Relaxed structures from a DFT study of Mg on Zn's site next to Zn on Ga's site in InGaZnO4 (P2/m); Ga and Zn ordered in rows

They can include metastable forms, forms that only their symmetry keeps from distorting, and reference structures, such as a clean host or a free molecule. Many lattices were held, and may come from another functional. Learned potentials proposed many of the starting structures, and made any amorphous part.

A supercell with the defect (23 Ga, 24 In, 1 Mg, 96 O and 24 Zn atoms, net moment 1 μB), relaxed in HSE06:
168
Lattice="-6.6269 -7.6318 8.5523 -6.6422 7.5823 -8.6074 -3.3892 -9.5682 -8.6349" pbc="T T T"
O -9.963 -2.005 -15.111
Ga -8.355 -2.921 -14.749
O -13.348 -5.804 -12.823
O -6.696 -5.781 -12.783
O -8.381 -2.906 -12.81
O -9.998 -5.769 -12.701
O -11.633 -2.905 -12.694
O -10.014 -0.074 -12.66
O -8.317 2.784 -12.678
In -11.672 -4.833 -11.712
In -8.361 -4.821 -11.695
In -6.696 -1.955 -11.686
In -10.01 -1.971 -11.622
In -8.347 0.89 -11.62
O -11.693 -6.747 -10.714
O -6.728 -3.871 -10.684
O -8.368 -6.721 -10.569
O -10.01 -3.882 -10.556
O -8.338 -1.039 -10.638
Zn -11.649 -6.734 -8.729
Zn -6.705 -3.838 -8.698
Zn -8.337 -1.006 -8.66
Ga -14.892 -6.694 -8.641
Ga -8.382 -6.736 -8.625
Zn -5.125 -6.657 -8.631
Ga -10.019 -3.881 -8.611
Ga -5.031 -0.994 -8.601
Ga -6.678 1.854 -8.587
Mg -6.64 7.483 -8.576
O -13.338 -7.748 -8.482
O -6.79 -7.728 -8.449
O -8.407 -4.853 -8.417
O -10.059 -2 -8.411
O -6.718 3.737 -8.385
O -9.97 -7.666 -8.326
O -11.622 -4.801 -8.319
O -4.986 -4.723 -8.344
O -6.625 -1.914 -8.281
O -8.279 0.935 -8.284
O -15.026 -6.772 -6.65
O -13.384 -9.626 -6.5
O -6.74 -9.602 -6.47
O -8.397 -6.75 -6.465
O -5.023 -6.643 -6.468
O -10.041 -3.896 -6.46
O -11.689 -1.039 -6.45
O -9.956 -9.551 -6.361
O -11.608 -6.699 -6.364
O -3.409 -3.872 -6.444
O -5.046 -1.01 -6.426
O -6.695 1.841 -6.433
O -8.353 4.693 -6.428
O -13.254 -3.843 -6.342
O -6.617 -3.814 -6.337
O -8.264 -0.965 -6.334
O -9.915 1.887 -6.327
O -4.909 4.763 -6.307
Ga -8.343 -10.523 -6.166
Ga -9.996 -7.671 -6.164
Ga -11.643 -4.819 -6.161
Zn -11.674 -10.544 -6.102
Zn -5.029 -10.516 -6.066
Zn -13.342 -7.688 -6.113
Zn -6.681 -7.659 -6.067
Zn -8.329 -4.814 -6.074
Ga -5.011 -4.794 -6.137
Zn -9.982 -1.96 -6.058
Ga -6.646 -1.935 -6.138
Ga -8.297 0.92 -6.134
Zn -6.638 3.783 -6.053
Zn -3.388 -7.662 -5.991
Zn -3.343 -1.935 -6.039
Zn -4.988 0.925 -6.038
O -8.345 -10.522 -4.224
O -10.002 -7.672 -4.222
O -11.647 -4.826 -4.219
O -5.01 -4.816 -4.195
O -13.293 -1.955 -4.197
O -6.657 -1.945 -4.195
O -8.301 0.914 -4.195
O -9.998 -13.391 -4.09
O -11.648 -10.528 -4.115
O -13.316 -7.663 -4.126
O -6.645 -7.64 -4.083
O -8.303 -4.797 -4.086
O -9.958 -1.942 -4.076
O -3.308 -1.919 -4.052
O -11.605 0.911 -4.061
O -4.958 0.943 -4.053
In -11.667 -12.443 -3.096
In -8.349 -12.425 -3.107
In -10.002 -9.573 -3.114
In -6.68 -9.561 -3.098
In -11.656 -6.727 -3.111
In -8.331 -6.714 -3.094
In -13.302 -3.88 -3.117
In -9.979 -3.863 -3.089
In -6.66 -3.852 -3.081
In -3.345 -3.84 -3.074
In -11.627 -1.005 -3.05
In -8.303 -0.997 -3.083
In -4.99 -0.983 -3.07
In -9.947 1.862 -3.075
In -6.634 1.877 -3.07
In -5.016 -6.701 -3.021
In -1.67 -0.968 -3.014
In -3.321 1.888 -3.023
O -11.686 -14.367 -2.075
O -6.698 -11.479 -2.107
O -8.357 -8.629 -2.099
O -10.007 -5.783 -2.097
O -11.658 -2.941 -2.096
O -5.021 -2.902 -2.073
O -6.663 -0.043 -2.072
O -8.338 -14.326 -1.967
O -9.995 -11.467 -2
O -11.656 -8.625 -1.993
O -13.299 -5.777 -1.979
O -3.373 -5.723 -2.031
O -8.309 -2.902 -1.959
O -9.938 -0.042 -1.971
O -5.043 -8.618 -1.921
O -6.672 -5.75 -1.947
O -1.678 -2.893 -1.935
O -3.336 -0.025 -1.932
Ga -10.007 -11.461 -0.057
Zn -6.663 -11.438 -0.123
Zn -8.328 -8.607 -0.113
Zn -9.972 -5.77 -0.112
Zn -3.351 -5.735 -0.053
Zn -11.606 -2.931 -0.111
Zn -4.999 -2.89 -0.088
Zn -6.637 -0.032 -0.088
O -9.923 -15.264 0.027
Ga -5.032 -8.609 0.014
Ga -6.676 -5.758 -0.001
Ga -8.315 -2.911 -0.016
Ga -1.701 -2.892 0.011
Ga -9.945 -0.063 -0.028
Ga -3.348 -0.04 0.012
O -8.38 -12.403 0.129
O -10.044 -9.586 0.159
O -11.693 -6.748 0.163
O -5.067 -6.727 0.201
O -6.707 -3.88 0.195
O -11.524 -0.999 0.224
O -8.34 -1.032 0.19
O -1.746 -1.019 0.177
O -6.634 -9.525 0.311
O -8.271 -6.681 0.295
O -9.906 -3.841 0.289
O -3.299 -3.8 0.331
O -4.944 -0.959 0.319
O -6.694 -5.768 2.163
O -8.336 -2.915 2.153
O -8.256 -8.568 2.265
O -9.896 -5.72 2.26
O -4.923 -2.839 2.288
Zn -8.336 -12.438 2.495
Ga -6.649 -9.544 2.463
Ga -8.29 -6.692 2.469
Ga -9.929 -3.841 2.456
Ga -3.31 -3.809 2.475
Zn -4.989 -6.686 2.559
Zn -6.635 -3.831 2.554
O -8.292 -6.693 4.418
In -6.632 -5.739 5.538
O -6.656 -7.643 6.581
